Relaxed structures from a DFT study of interstitial Zn at the 30° Shockley partial in Si (Fd-3m)

They can include metastable forms and reference structures, such as a clean host or a free molecule. Learned potentials proposed many of the starting structures, and made any amorphous part.

The defect in the perfect supercell (Si576Zn), relaxed in r2SCAN:
577
Lattice="20.0042 -18.8602 0 20.0042 18.8602 0 0 0 15.3993" pbc="T T T"
Si 20.003 -16.501 0
Si 22.225 -15.717 0
Si 15.558 -13.356 0
Si 22.223 -13.36 0.001
Si 17.78 -12.572 0
Si 24.445 -12.575 0.001
Si 11.114 -10.214 -0.001
Si 17.779 -10.215 0
Si 24.431 -10.217 0.006
Si 13.336 -9.428 -0.001
Si 20.001 -9.43 0
Si 26.645 -9.429 0.015
Si 13.336 -7.071 -0.001
Si 20.003 -7.073 0
Si 26.664 -7.072 0.001
Si 8.891 -6.285 -0.001
Si 15.558 -6.286 -0.001
Si 22.225 -6.287 0
Si 28.881 -6.277 0.008
Si 8.891 -3.928 -0.001
Si 15.559 -3.929 -0.001
Si 22.227 -3.929 -0.001
Si 28.893 -3.921 0.001
Si 35.565 -3.921 0
Si 4.444 -3.143 -0.001
Si 11.113 -3.142 -0.001
Si 17.782 -3.144 -0.001
Si 24.449 -3.143 0
Si 31.108 -3.118 0.015
Si 4.444 -0.787 -0.001
Si 11.113 -0.785 0
Si 17.783 -0.787 -0.001
Si 24.45 -0.785 -0.001
Si 31.113 -0.768 0.006
Si 37.786 -0.782 0
Si 0 0.002 0
Si 6.666 -0.001 0
Si 13.336 0 0
Si 20.005 -0.001 0
Si 26.672 0.003 0
Si 33.34 0.006 0.001
Si 6.664 2.355 0
Si 13.337 2.357 0
Si 20.006 2.357 0
Si 26.673 2.36 0
Si 33.34 2.363 0.001
Si 8.887 3.14 -0.001
Si 15.561 3.139 0.002
Si 22.228 3.143 0
Si 28.894 3.148 0
Si 35.563 3.147 0
Si 8.884 5.497 0
Si 15.565 5.495 0.003
Si 22.229 5.501 0
Si 28.895 5.504 -0.001
Si 11.109 6.271 0.005
Si 17.785 6.285 0.001
Si 24.451 6.288 -0.001
Si 31.117 6.289 -0.001
Si 11.099 8.625 0.023
Si 17.79 8.641 0.003
Si 24.452 8.645 -0.001
Si 20.01 9.43 0.001
Si 26.673 9.432 -0.001
Si 13.35 11.808 0.023
Si 20.005 11.787 0
Si 26.673 11.789 -0.001
Si 15.573 12.583 0.005
Si 22.227 12.574 -0.001
Si 22.226 14.931 -0.001
Si 17.783 15.721 -0.001
Si 13.38 9.399 0.075
Si 18.891 -15.716 1.925
Si 18.89 -13.359 1.925
Si 25.558 -13.36 1.925
Si 14.447 -12.571 1.925
Si 21.112 -12.573 1.925
Si 14.446 -10.214 1.924
Si 21.106 -10.216 1.928
Si 27.775 -10.218 1.927
Si 10.003 -9.428 1.924
Si 16.668 -9.429 1.924
Si 23.326 -9.43 1.93
Si 29.996 -9.432 1.938
Si 10.002 -7.071 1.924
Si 16.669 -7.072 1.924
Si 23.334 -7.072 1.926
Si 30.005 -7.072 1.924
Si 12.224 -6.285 1.924
Si 18.892 -6.287 1.924
Si 25.556 -6.286 1.927
Si 32.227 -6.277 1.938
Si 5.556 -3.928 1.924
Si 12.225 -3.928 1.924
Si 18.893 -3.931 1.924
Si 25.56 -3.928 1.925
Si 32.228 -3.92 1.926
Si 7.779 -3.142 1.924
Si 14.448 -3.143 1.924
Si 21.115 -3.144 1.924
Si 27.782 -3.138 1.927
Si 34.452 -3.14 1.925
Si 1.111 -0.785 1.925
Si 7.779 -0.785 1.924
Si 14.448 -0.786 1.924
Si 21.116 -0.786 1.924
Si 27.782 -0.781 1.926
Si 34.451 -0.782 1.925
Si 3.333 0 1.925
Si 10.002 0 1.925
Si 16.672 -0.003 1.925
Si 23.339 0 1.924
Si 30.002 0.012 1.93
Si 36.674 0.003 1.925
Si 3.332 2.358 1.925
Si 10.002 2.357 1.925
Si 16.673 2.353 1.926
Si 23.34 2.358 1.924
Si 30.004 2.367 1.928
Si 36.673 2.36 1.925
Si 5.555 3.143 1.925
Si 12.227 3.14 1.927
Si 18.895 3.142 1.925
Si 25.561 3.145 1.925
Si 32.228 3.148 1.925
Si 12.228 5.496 1.929
Si 18.897 5.499 1.926
Si 25.562 5.502 1.924
Si 32.228 5.504 1.925
Si 7.776 6.286 1.925
Si 14.457 6.261 1.937
Si 21.119 6.286 1.925
Si 27.784 6.29 1.924
Si 21.121 8.644 1.926
Si 27.785 8.647 1.923
Si 16.699 9.43 1.937
Si 23.342 9.431 1.925
Si 16.676 11.787 1.929
Si 23.34 11.788 1.924
Si 18.898 12.573 1.927
Si 25.561 12.575 1.924
Si 18.893 14.932 1.925
Si 21.116 15.718 1.925
Si 14.498 8.609 1.998
Si 20.003 -16.502 3.85
Si 22.225 -15.717 3.85
Si 15.557 -13.358 3.85
Si 22.224 -13.359 3.85
Si 17.779 -12.572 3.85
Si 24.447 -12.574 3.85
Si 11.113 -10.213 3.849
Si 13.335 -9.428 3.849
Si 13.335 -7.071 3.849
Si 26.671 -7.073 3.849
Si 8.891 -6.285 3.849
Si 15.558 -6.286 3.849
Si 28.894 -6.286 3.85
Si 8.891 -3.928 3.849
Si 15.559 -3.93 3.849
Si 22.226 -3.929 3.85
Si 28.895 -3.928 3.849
Si 35.563 -3.928 3.849
Si 4.446 -3.142 3.849
Si 11.113 -3.143 3.849
Si 17.782 -3.146 3.849
Si 24.449 -3.143 3.85
Si 4.445 -0.785 3.849
Si 11.114 -0.786 3.85
Si 17.784 -0.791 3.848
Si 24.449 -0.785 3.85
Si 37.785 -0.785 3.849
Si -0.001 0.001 3.849
Si 6.668 0.001 3.85
Si 20.005 -0.002 3.849
Si 33.34 0.003 3.85
Si 6.668 2.358 3.85
Si 20.007 2.356 3.849
Si 33.339 2.36 3.85
Si 8.89 3.143 3.85
Si 22.229 3.143 3.849
Si 35.562 3.145 3.85
Si 8.89 5.501 3.85
Si 22.23 5.5 3.849
Si 24.452 6.288 3.849
Si 31.117 6.29 3.849
Si 24.455 8.646 3.848
Si 26.676 9.433 3.848
Si 26.673 11.79 3.849
Si 15.561 12.574 3.85
Si 22.228 14.932 3.85
Si 17.782 15.718 3.85
Si 17.776 -10.215 3.851
Si 24.444 -10.216 3.851
Si 19.997 -9.43 3.852
Si 26.667 -9.43 3.852
Si 20.002 -7.073 3.85
Si 22.224 -6.286 3.851
Si 31.116 -3.138 3.851
Si 31.116 -0.78 3.851
Si 13.337 -0.003 3.85
Si 26.671 0.003 3.851
Si 13.338 2.354 3.851
Si 26.672 2.36 3.85
Si 15.564 3.131 3.855
Si 28.893 3.151 3.851
Si 15.568 5.486 3.858
Si 28.894 5.506 3.85
Si 11.114 6.285 3.85
Si 17.787 6.284 3.852
Si 11.115 8.641 3.853
Si 17.799 8.642 3.858
Si 13.336 9.43 3.866
Si 20.018 9.43 3.854
Si 13.34 11.787 3.853
Si 20.009 11.788 3.851
Si 22.23 12.575 3.85
Si 18.891 -15.716 5.774
Si 18.891 -13.359 5.774
Si 25.56 -13.359 5.774
Si 14.445 -12.571 5.774
Si 21.113 -12.573 5.774
Si 14.444 -10.214 5.774
Si 21.111 -10.216 5.774
Si 27.782 -10.216 5.775
Si 10.002 -9.428 5.774
Si 16.665 -9.429 5.774
Si 23.333 -9.43 5.775
Si 10.002 -7.071 5.774
Si 16.668 -7.072 5.774
Si 23.337 -7.072 5.774
Si 30.007 -7.073 5.774
Si 12.224 -6.286 5.774
Si 18.89 -6.287 5.774
Si 25.56 -6.287 5.774
Si 32.229 -6.287 5.775
Si 5.557 -3.928 5.774
Si 12.225 -3.929 5.774
Si 18.893 -3.93 5.774
Si 25.561 -3.929 5.774
Si 32.229 -3.927 5.774
Si 7.78 -3.142 5.774
Si 14.448 -3.145 5.774
Si 21.115 -3.143 5.774
Si 27.783 -3.142 5.774
Si 34.452 -3.142 5.774
Si 1.111 -0.785 5.774
Si 7.78 -0.785 5.774
Si 14.449 -0.789 5.774
Si 21.116 -0.786 5.774
Si 27.783 -0.784 5.774
Si 34.451 -0.784 5.774
Si 3.333 0.001 5.774
Si 10.002 0 5.774
Si 16.674 -0.01 5.774
Si 23.338 0 5.774
Si 30.005 0.005 5.774
Si 36.674 0.001 5.774
Si 16.678 2.344 5.774
Si 3.333 2.358 5.774
Si 10.002 2.358 5.774
Si 23.339 2.358 5.774
Si 30.005 2.363 5.774
Si 36.673 2.359 5.774
Si 5.556 3.144 5.774
Si 12.226 3.141 5.775
Si 18.897 3.139 5.774
Si 25.561 3.146 5.774
Si 32.228 3.146 5.774
Si 12.226 5.498 5.774
Si 18.899 5.497 5.774
Si 25.562 5.503 5.774
Si 32.227 5.503 5.774
Si 7.778 6.286 5.774
Si 14.45 6.282 5.775
Si 21.121 6.286 5.774
Si 27.783 6.292 5.774
Si 14.454 8.64 5.775
Si 21.132 8.643 5.774
Si 27.785 8.648 5.774
Si 10.002 9.431 5.775
Si 16.676 9.431 5.774
Si 23.349 9.431 5.774
Si 16.674 11.788 5.774
Si 23.343 11.789 5.774
Si 18.896 12.574 5.774
Si 25.564 12.575 5.774
Si 18.893 14.932 5.774
Si 21.116 15.718 5.774
Si 20.003 -16.502 7.699
Si 22.225 -15.717 7.699
Si 15.557 -13.358 7.699
Si 22.224 -13.359 7.699
Si 17.779 -12.572 7.699
Si 24.447 -12.574 7.699
Si 11.112 -10.213 7.699
Si 17.776 -10.215 7.698
Si 24.445 -10.216 7.698
Si 13.334 -9.428 7.699
Si 19.997 -9.43 7.697
Si 26.667 -9.43 7.698
Si 13.335 -7.071 7.699
Si 20.002 -7.073 7.698
Si 26.671 -7.073 7.699
Si 8.891 -6.285 7.7
Si 15.558 -6.286 7.7
Si 22.224 -6.286 7.698
Si 28.894 -6.286 7.699
Si 8.891 -3.928 7.699
Si 15.559 -3.93 7.7
Si 22.226 -3.929 7.699
Si 28.895 -3.928 7.7
Si 35.563 -3.928 7.699
Si 4.446 -3.142 7.699
Si 11.113 -3.143 7.699
Si 17.782 -3.146 7.7
Si 24.449 -3.143 7.699
Si 31.116 -3.138 7.698
Si 4.445 -0.785 7.699
Si 11.114 -0.786 7.699
Si 17.784 -0.79 7.7
Si 24.45 -0.785 7.699
Si 31.116 -0.78 7.698
Si 37.785 -0.785 7.699
Si -0.001 0.001 7.699
Si 6.668 0.001 7.699
Si 13.337 -0.003 7.699
Si 20.005 -0.002 7.7
Si 26.671 0.003 7.698
Si 33.34 0.003 7.698
Si 6.668 2.358 7.699
Si 13.338 2.354 7.698
Si 20.007 2.356 7.7
Si 26.672 2.361 7.698
Si 33.339 2.36 7.699
Si 8.89 3.143 7.699
Si 15.565 3.131 7.694
Si 22.229 3.143 7.7
Si 35.562 3.145 7.699
Si 28.893 3.151 7.697
Si 8.89 5.501 7.7
Si 15.568 5.486 7.691
Si 22.23 5.5 7.7
Si 28.894 5.507 7.698
Si 11.114 6.285 7.699
Si 17.787 6.284 7.697
Si 24.452 6.288 7.7
Si 31.117 6.29 7.699
Si 11.115 8.641 7.697
Si 17.8 8.642 7.69
Si 24.455 8.645 7.7
Si 13.336 9.431 7.683
Si 20.019 9.43 7.694
Si 26.676 9.433 7.7
Si 13.34 11.788 7.697
Si 20.009 11.788 7.697
Si 26.673 11.79 7.7
Si 15.561 12.574 7.699
Si 22.231 12.575 7.698
Si 22.228 14.932 7.699
Si 17.782 15.718 7.699
Si 18.891 -15.716 9.623
Si 18.89 -13.359 9.623
Si 25.558 -13.36 9.623
Si 14.447 -12.571 9.624
Si 21.112 -12.573 9.623
Si 14.446 -10.214 9.624
Si 21.106 -10.216 9.621
Si 27.776 -10.218 9.623
Si 10.003 -9.428 9.625
Si 16.668 -9.429 9.624
Si 23.326 -9.43 9.618
Si 29.997 -9.432 9.613
Si 10.002 -7.071 9.624
Si 16.669 -7.072 9.624
Si 23.334 -7.072 9.623
Si 30.005 -7.072 9.624
Si 12.225 -6.285 9.624
Si 18.892 -6.288 9.624
Si 25.557 -6.287 9.622
Si 32.227 -6.277 9.612
Si 5.557 -3.928 9.624
Si 12.225 -3.928 9.624
Si 18.893 -3.931 9.625
Si 25.56 -3.928 9.624
Si 32.228 -3.921 9.623
Si 7.779 -3.143 9.624
Si 14.447 -3.143 9.624
Si 21.115 -3.144 9.624
Si 27.782 -3.138 9.622
Si 34.452 -3.14 9.623
Si 1.111 -0.785 9.624
Si 7.779 -0.785 9.624
Si 14.448 -0.786 9.624
Si 21.116 -0.786 9.625
Si 27.782 -0.78 9.623
Si 34.451 -0.782 9.623
Si 3.333 0 9.624
Si 10.002 0 9.624
Si 16.672 -0.003 9.624
Si 23.339 0 9.624
Si 30.002 0.013 9.618
Si 36.674 0.002 9.623
Si 3.332 2.358 9.624
Si 10.002 2.357 9.624
Si 16.673 2.353 9.623
Si 23.34 2.358 9.624
Si 30.004 2.367 9.621
Si 36.673 2.36 9.623
Si 5.555 3.143 9.624
Si 12.227 3.14 9.623
Si 18.895 3.142 9.624
Si 25.561 3.145 9.624
Si 32.228 3.148 9.623
Si 12.228 5.496 9.62
Si 18.897 5.499 9.623
Si 25.562 5.502 9.624
Si 32.228 5.504 9.623
Si 7.776 6.286 9.624
Si 14.457 6.26 9.612
Si 21.118 6.286 9.624
Si 27.784 6.29 9.624
Si 14.499 8.609 9.551
Si 21.121 8.644 9.623
Si 27.785 8.647 9.625
Si 16.7 9.43 9.611
Si 23.342 9.431 9.624
Si 16.677 11.787 9.619
Si 23.34 11.788 9.624
Si 18.898 12.573 9.623
Si 25.561 12.575 9.624
Si 18.893 14.932 9.624
Si 21.116 15.718 9.624
Si 20.003 -16.501 11.549
Si 22.225 -15.717 11.548
Si 15.558 -13.356 11.548
Si 22.223 -13.36 11.548
Si 17.781 -12.572 11.549
Si 24.445 -12.575 11.547
Si 11.114 -10.214 11.549
Si 17.779 -10.215 11.549
Si 24.431 -10.217 11.543
Si 13.336 -9.428 11.549
Si 20.001 -9.43 11.548
Si 26.645 -9.429 11.535
Si 13.336 -7.071 11.549
Si 20.003 -7.073 11.549
Si 26.664 -7.073 11.548
Si 8.891 -6.285 11.549
Si 15.558 -6.286 11.549
Si 22.225 -6.286 11.549
Si 28.881 -6.277 11.54
Si 8.891 -3.928 11.549
Si 15.559 -3.929 11.549
Si 22.227 -3.929 11.549
Si 28.892 -3.92 11.547
Si 35.565 -3.921 11.548
Si 4.445 -3.143 11.549
Si 11.113 -3.142 11.549
Si 17.782 -3.144 11.549
Si 24.449 -3.143 11.549
Si 31.108 -3.117 11.534
Si 4.444 -0.786 11.549
Si 11.113 -0.785 11.549
Si 17.783 -0.787 11.549
Si 24.45 -0.785 11.549
Si 31.113 -0.767 11.542
Si 37.786 -0.782 11.548
Si 0 0.002 11.549
Si 6.666 -0.001 11.549
Si 13.336 0 11.549
Si 20.005 0 11.549
Si 26.672 0.003 11.549
Si 33.341 0.007 11.547
Si 6.665 2.355 11.549
Si 13.337 2.357 11.549
Si 20.006 2.357 11.549
Si 26.672 2.36 11.549
Si 33.34 2.363 11.548
Si 8.888 3.141 11.549
Si 15.561 3.139 11.548
Si 22.228 3.143 11.549
Si 28.894 3.148 11.549
Si 35.563 3.147 11.548
Si 8.884 5.497 11.549
Si 15.564 5.495 11.546
Si 22.229 5.501 11.549
Si 28.895 5.504 11.549
Si 11.109 6.272 11.543
Si 17.785 6.285 11.548
Si 24.451 6.288 11.549
Si 31.117 6.289 11.549
Si 11.1 8.625 11.528
Si 17.79 8.641 11.546
Si 24.452 8.645 11.549
Si 13.382 9.399 11.475
Si 20.01 9.43 11.547
Si 26.673 9.432 11.549
Si 13.351 11.808 11.527
Si 20.005 11.787 11.549
Si 26.673 11.789 11.549
Si 15.573 12.583 11.543
Si 22.227 12.574 11.549
Si 22.226 14.931 11.549
Si 17.783 15.721 11.549
Si 18.895 -15.712 13.474
Si 18.893 -13.356 13.474
Si 25.547 -13.372 13.474
Si 14.447 -12.571 13.474
Si 21.115 -12.572 13.474
Si 14.447 -10.214 13.474
Si 21.111 -10.215 13.474
Si 27.687 -10.249 13.475
Si 29.916 -9.46 13.475
Si 10.002 -9.428 13.474
Si 16.669 -9.429 13.474
Si 23.332 -9.429 13.474
Si 10.002 -7.071 13.474
Si 16.669 -7.072 13.474
Si 23.335 -7.072 13.474
Si 29.979 -7.051 13.474
Si 12.225 -6.285 13.474
Si 18.892 -6.287 13.474
Si 25.558 -6.286 13.474
Si 32.229 -6.189 13.474
Si 5.556 -3.928 13.474
Si 12.225 -3.928 13.474
Si 18.893 -3.93 13.474
Si 25.561 -3.928 13.474
Si 32.229 -3.827 13.474
Si 7.779 -3.142 13.474
Si 14.447 -3.143 13.474
Si 21.115 -3.143 13.474
Si 27.782 -3.14 13.474
Si 34.469 -3.118 13.474
Si 1.108 -0.788 13.474
Si 7.779 -0.785 13.474
Si 14.448 -0.786 13.474
Si 21.116 -0.786 13.474
Si 27.783 -0.782 13.474
Si 34.459 -0.768 13.474
Si 3.33 -0.004 13.474
Si 10.002 0 13.474
Si 16.671 -0.001 13.474
Si 23.339 0.001 13.474
Si 30.004 0.007 13.474
Si 36.68 0.011 13.473
Si 3.327 2.352 13.474
Si 10.001 2.358 13.474
Si 16.672 2.356 13.474
Si 23.339 2.358 13.474
Si 30.005 2.363 13.474
Si 36.677 2.366 13.474
Si 5.548 3.134 13.474
Si 12.225 3.142 13.474
Si 18.895 3.142 13.474
Si 25.561 3.145 13.474
Si 32.229 3.147 13.474
Si 12.225 5.5 13.474
Si 18.895 5.5 13.474
Si 25.562 5.502 13.474
Si 32.229 5.504 13.474
Si 7.761 6.263 13.474
Si 14.455 6.27 13.474
Si 21.117 6.286 13.474
Si 27.784 6.29 13.474
Si 14.476 8.624 13.475
Si 21.119 8.644 13.474
Si 27.784 8.647 13.474
Si 16.689 9.428 13.474
Si 23.34 9.431 13.474
Zn 12.224 10.219 13.475
Si 16.671 11.787 13.473
Si 23.339 11.788 13.474
Si 18.893 12.574 13.474
Si 25.561 12.575 13.474
Si 18.891 14.931 13.474
Si 21.114 15.716 13.474
